Relaxed surfaces of MoSi (P213)

Miller indices refer to the conventional cell with roughly a = 4.9 Å. A slab's termination, or an adsorbate's site, needn't be the most stable one. Unless it was free, the lattice is the bulk crystal's, which may come from another functional.

A (100) slab (12 Mo and 12 Si atoms), relaxed in r2SCAN:
24
Lattice="4.8579 0 0 0 4.8579 0 0 0 27.8258" pbc="T T F"
Mo 0.762 0.363 7.54
Si 1.646 2.788 7.479
Si 3.243 0.875 8.195
Mo 4.095 3.218 8.429
Mo 1.801 4.296 9.655
Si 0.694 1.774 9.816
Mo 3.07 1.729 10.833
Si 4.099 4.119 10.783
Mo 0.667 0.675 12.151
Si 1.701 3.194 12.217
Si 3.172 0.742 13.187
Mo 4.198 3.098 13.245
Si 0.743 1.687 14.639
Mo 1.769 4.189 14.581
Si 4.13 4.093 15.609
Mo 3.096 1.754 15.675
Mo 0.641 0.7 16.993
Si 1.67 3.168 17.042
Si 3.123 0.655 18.009
Mo 4.23 2.991 18.171
Mo 1.666 4.069 19.396
Si 0.814 1.553 19.631
Mo 3.191 2.066 20.286
Si 4.075 4.499 20.347

A (110) slab (12 Mo and 12 Si atoms), relaxed in r2SCAN:
24
Lattice="4.8579 0 0 0 6.8701 0 0 0 24.5152" pbc="T T F"
Si 2.028 0.523 7.206
Si 0.656 5.636 7.988
Mo 4.418 1.02 8.136
Mo 3.052 5.253 8.742
Mo 0.571 3.374 9.022
Si 3.055 2.783 9.532
Mo 1.676 0.771 9.732
Si 4.053 0.002 10.395
Si 1.66 5.124 10.738
Mo 4.16 4.31 11.345
Si 0.744 2.38 11.489
Mo 3.086 1.753 12.163
Mo 0.657 6.835 12.352
Si 3.173 6.208 13.026
Mo 1.731 4.278 13.17
Si 4.089 3.464 13.778
Si 1.624 1.715 14.12
Mo 4.105 0.947 14.783
Si 0.626 5.804 14.983
Mo 3 5.214 15.493
Mo 0.623 3.335 15.773
Mo 1.989 0.697 16.38
Si 3.085 2.951 16.527
Si 4.457 1.194 17.309

A (210) slab (20 Mo and 20 Si atoms), relaxed in r2SCAN:
40
Lattice="4.8579 0 0 0 10.8626 0 0 0 23.9302" pbc="T T F"
Si 1.92 0.686 7.369
Mo 1.262 3.405 7.496
Si 0.735 8.657 7.455
Si 3.626 2.524 7.693
Si 3.386 5.061 7.707
Mo 0.887 6.14 7.744
Mo 3.227 7.69 7.945
Mo 4.311 10.84 7.935
Mo 1.888 9.972 9.431
Mo 0.605 1.864 9.47
Si 0.665 4.405 9.685
Si 1.719 7.339 9.842
Si 4.239 9.118 9.821
Mo 3.069 3.577 10.027
Mo 4.172 6.393 10.048
Si 3.127 1.041 10.104
Si 0.742 0.086 11.57
Mo 1.77 5.615 11.725
Mo 0.646 8.401 11.812
Si 1.674 2.887 11.871
Si 4.103 4.717 12.059
Mo 3.075 10.065 12.118
Mo 4.199 1.988 12.206
Si 3.171 7.518 12.36
Si 0.698 6.563 13.826
Mo 1.743 1.211 13.882
Mo 0.64 4.027 13.903
Si 4.148 0.265 14.089
Si 1.81 9.348 14.109
Si 3.094 3.198 14.245
Mo 3.034 5.739 14.46
Mo 4.317 8.494 14.499
Mo 1.882 7.627 15.995
Mo 0.798 10.777 15.985
Mo 3.316 1.464 16.186
Si 0.958 2.543 16.223
Si 1.197 5.08 16.237
Mo 3.691 4.199 16.435
Si 3.164 9.809 16.475
Si 4.349 6.918 16.561

A (111) slab (32 Mo and 32 Si atoms), relaxed in r2SCAN with the first 28 atoms held:
64
Lattice="6.8701 0 0 0 11.8994 0 0 0 25.7989" pbc="T T F"
Mo 0.779 1.534 11.366
Mo 4.374 4.509 11.366
Mo 1.718 5.857 11.366
Mo 4.214 7.483 11.366
Mo 0.939 10.458 11.366
Mo 5.153 11.807 11.366
Si 2.761 0.389 12.176
Si 5.153 2.197 12.176
Si 2.391 3.364 12.176
Si 6.196 6.339 12.176
Si 1.718 8.147 12.176
Si 5.826 9.314 12.176
Mo 0 3.966 12.899
Mo 3.435 9.916 12.899
Si 0 0 13.276
Si 3.435 5.95 13.276
Mo 4.374 0.542 14.171
Mo 1.718 1.891 14.171
Mo 4.214 3.517 14.171
Mo 0.939 6.492 14.171
Mo 5.153 7.84 14.171
Mo 0.779 9.467 14.171
Si 6.196 2.372 14.98
Si 1.718 4.18 14.98
Si 5.826 5.347 14.98
Si 2.761 8.322 14.98
Si 5.153 10.13 14.98
Si 2.391 11.297 14.98
Si 6.271 9.565 7.283
Si 2.535 0.783 7.384
Mo 0.091 0.056 7.481
Mo 4.303 11.343 8.535
Mo 1.74 9.796 8.578
Mo 1.032 2.504 8.722
Mo 0.61 5.46 8.748
Mo 4.439 8.584 8.653
Mo 5.206 3.817 8.77
Si 5.812 1.355 9.346
Si 2.777 4.417 9.261
Si 2.374 7.32 9.268
Si 5.058 6.189 9.354
Si 1.71 0.126 9.51
Si 6.276 10.407 9.51
Mo 3.407 1.984 9.904
Mo 6.857 7.942 9.925
Si 0.017 3.933 10.536
Si 3.425 9.916 10.484
Mo 6.84 0.028 15.739
Mo 3.456 5.931 15.726
Si 3.448 1.983 15.956
Si 6.853 7.93 16.283
Mo 0.752 5.424 16.92
Mo 4.298 8.491 16.914
Mo 1.764 9.84 16.91
Mo 1.002 2.566 16.995
Mo 5.134 3.887 16.972
Mo 4.228 11.47 16.96
Si 2.149 7.374 17.531
Si 6.223 10.056 17.515
Si 5.311 6.323 17.557
Si 1.769 0.231 17.7
Si 5.793 1.461 17.671
Si 2.781 4.378 17.762
Mo 3.419 2.016 18.252

A (201) slab (20 Mo and 20 Si atoms), relaxed in r2SCAN:
40
Lattice="4.8579 0 0 0 10.8626 0 0 0 26.721" pbc="T T F"
Si 1.745 1.718 7.559
Mo 4.129 2.135 8.377
Mo 0.799 4.2 8.503
Si 0.614 0.087 8.89
Si 3.244 4.419 9.265
Si 1.8 6.665 9.485
Mo 3.058 10.699 9.713
Mo 1.797 2.502 10.033
Mo 4.29 6.363 10.311
Mo 0.587 8.981 10.408
Si 4.143 1.835 10.858
Si 3.069 8.559 11.071
Si 0.69 4.472 11.16
Si 1.601 0.258 11.628
Mo 3.061 3.997 11.994
Mo 1.799 6.695 12.063
Mo 4.096 10.584 12.515
Mo 0.711 2.422 12.763
Si 4.133 6.182 12.84
Si 0.785 8.811 13.046
Si 3.214 2.052 13.675
Si 1.704 4.68 13.881
Mo 3.14 8.44 13.958
Mo 1.667 0.279 14.206
Mo 4.228 4.168 14.658
Mo 0.632 6.865 14.727
Si 4.03 10.605 15.093
Si 3.119 6.391 15.561
Si 0.64 2.303 15.65
Si 1.714 9.028 15.863
Mo 3.016 1.881 16.313
Mo 1.861 4.5 16.41
Mo 4.226 8.361 16.688
Mo 0.629 0.163 17.008
Si 4.229 4.198 17.236
Si 0.816 6.444 17.456
Si 3.043 10.776 17.831
Mo 3.228 6.662 18.218
Mo 1.7 8.728 18.344
Si 4.174 9.145 19.162

A (221) slab (28 Mo and 28 Si atoms), relaxed in r2SCAN with the first 20 atoms held:
56
Lattice="6.8701 0 0 3.4351 10.3052 0 0 0 25.6237" pbc="T T F"
Mo 5.153 0.366 10.896
Si 4.479 2.986 10.996
Si 6.87 6.522 11.139
Mo 6.092 9.107 11.338
Si 0.674 0.123 11.806
Mo 6.87 2.603 11.857
Mo 2.496 6.244 12.148
Si 8.588 8.689 12.298
Mo 5.153 4.947 12.515
Si 4.479 7.566 12.615
Si 3.435 0.797 12.758
Mo 2.656 3.382 12.958
Si 7.544 4.703 13.425
Mo 6.87 7.183 13.476
Mo 5.931 0.519 13.767
Si 5.153 2.964 13.917
Mo 5.153 9.527 14.134
Si 1.044 1.841 14.235
Si 3.435 5.377 14.378
Mo 2.656 7.962 14.577
Mo 5.676 3.125 7.631
Si 7.887 4.23 7.655
Mo 1.633 1.749 7.812
Si 4.481 5.601 7.788
Si 3.271 7.76 7.841
Mo 9.692 10.255 8.116
Si 4.148 1.181 8.478
Mo 3.231 3.604 8.715
Mo 5.833 7.429 9.038
Si 5.232 9.898 9.01
Mo 8.688 6.066 9.24
Si 7.961 8.689 9.284
Si 6.809 1.929 9.554
Mo 6.115 4.529 9.618
Mo 3.476 8.383 10.246
Si 4.131 5.864 10.281
Mo 2.513 1.672 10.502
Si 1.665 4.143 10.754
Si 7.54 9.296 15.048
Mo 3.45 1.453 15.078
Mo 5.936 5.177 15.278
Si 5.158 7.537 15.523
Mo 1.638 3.813 15.795
Si 7.994 6.365 15.849
Si 3.426 9.93 15.887
Mo 6.118 2.275 16.297
Si 4.021 3.602 16.431
Mo 3.503 6.061 16.732
Mo 5.86 9.591 17.039
Si 1.723 1.732 17.071
Si 4.537 0.513 17.307
Mo 8.618 8.33 17.287
Si 5.826 4.48 17.721
Mo 6.312 6.996 17.672
Mo 6.912 0.222 18.107
Si 4.097 8.079 18.273

A (211) slab (24 Mo and 24 Si atoms), relaxed in r2SCAN with the first 16 atoms held:
48
Lattice="6.8701 0 0 0 8.4141 0 0 0 25.6409" pbc="T T F"
Mo 6.092 8.031 11.256
Si 4.479 6.036 11.41
Si 3.435 3.231 11.585
Mo 1.718 1.15 11.799
Si 1.718 7.136 11.799
Mo 0 5.226 11.891
Mo 5.931 2.421 12.248
Si 4.109 0.426 12.401
Mo 2.656 5.226 13.24
Si 1.044 3.231 13.393
Si 0 0.426 13.568
Si 5.153 4.331 13.782
Mo 5.153 6.759 13.782
Mo 3.435 2.421 13.874
Mo 2.496 8.031 14.231
Si 0.674 6.036 14.384
Si 3.432 0.293 7.596
Si 4.613 2.512 7.594
Mo 6.085 4.797 7.552
Mo 1.63 6.901 7.831
Si 1.727 4.434 7.898
Mo 0.207 2.383 8.105
Si 4.072 6.142 8.258
Mo 5.914 8.099 8.293
Mo 2.606 2.388 9.235
Si 1.07 0.334 9.479
Si 0.058 6.096 9.594
Mo 5.162 4.05 9.721
Si 5.151 1.548 9.882
Mo 3.46 7.994 9.966
Mo 2.552 5.244 10.24
Si 0.67 3.249 10.485
Mo 6.096 2.41 15.176
Si 4.507 0.428 15.322
Si 3.432 6.083 15.504
Si 1.672 1.536 15.684
Mo 1.745 3.951 15.813
Mo 0.01 7.987 15.899
Si 4.106 3.207 16.305
Mo 5.926 5.202 16.292
Si 1.168 6.06 17.237
Mo 2.592 8.122 17.159
Si 0.081 3.016 17.519
Mo 5.037 1.216 17.649
Si 5.015 7.198 17.642
Mo 3.51 5.169 17.664
Mo 2.601 2.279 18.05
Si 0.559 0.712 18.253

A (312) slab (32 Mo and 32 Si atoms), relaxed in r2SCAN with the first 24 atoms held:
64
Lattice="8.4141 0 0 -2.8047 10.4943 0 0 0 24.8122" pbc="T T F"
Si 3.231 0.764 10.636
Mo 5.226 8.45 10.657
Mo 2.421 9.44 10.83
Si -1.278 6.746 10.891
Mo 1.15 6.746 10.891
Si 6.036 3.961 11.031
Si 3.231 5.019 11.006
Mo -0.383 2.349 11.185
Si 0.426 4.512 11.934
Mo 5.226 1.704 11.955
Mo 2.421 2.694 12.128
Mo 1.15 0 12.189
Si 7.136 0 12.189
Si 3.231 7.709 12.329
Si 0.426 8.767 12.304
Mo 5.226 6.097 12.483
Si 6.036 8.26 13.233
Mo 2.421 5.452 13.254
Mo -0.383 6.442 13.427
Si 4.331 3.748 13.487
Mo 6.759 3.748 13.487
Si 3.231 0.963 13.627
Si 0.426 2.021 13.602
Mo 2.421 9.845 13.782
Mo 4.86 1.518 7.565
Si 5.971 3.747 8.084
Mo 2.505 0.879 8.232
Si 1.631 9.65 8.333
Mo 4.155 9.788 8.331
Mo 7.824 1.953 8.376
Si 6.029 7.895 8.387
Si 0.252 7.137 8.472
Mo 2.007 5.406 8.808
Si 3.253 7.541 9.26
Mo -0.427 4.616 9.385
Si 1.515 2.933 9.496
Mo 3.958 3 9.516
Mo 5.198 5.691 9.552
Si 5.963 1.171 9.732
Si 0.417 0.231 9.771
Mo -0.396 9.143 9.789
Si 6.061 1.539 14.499
Mo -0.39 9.197 14.518
Si 1.526 7.508 14.718
Mo 3.956 7.495 14.818
Mo 5.131 10.128 14.786
Si 0.427 4.687 14.863
Si 6.095 5.754 14.868
Mo 2.421 3.127 15.001
Si 3.296 5.24 15.712
Si 1.464 0.733 15.824
Mo -0.335 2.494 15.949
Mo 5.238 3.438 16.03
Mo 3.91 0.856 16.102
Si 6.124 8.246 16.059
Si 2.982 9.458 16.259
Mo -0.27 6.808 16.378
Si 6.281 1.227 16.996
Mo 5.167 6.075 17.01
Si 0.696 9.005 16.962
Mo 1.313 4.683 17.204
Mo 2.444 7.035 17.183
Si -1.205 4.578 17.267
Si 2.201 2.33 17.416
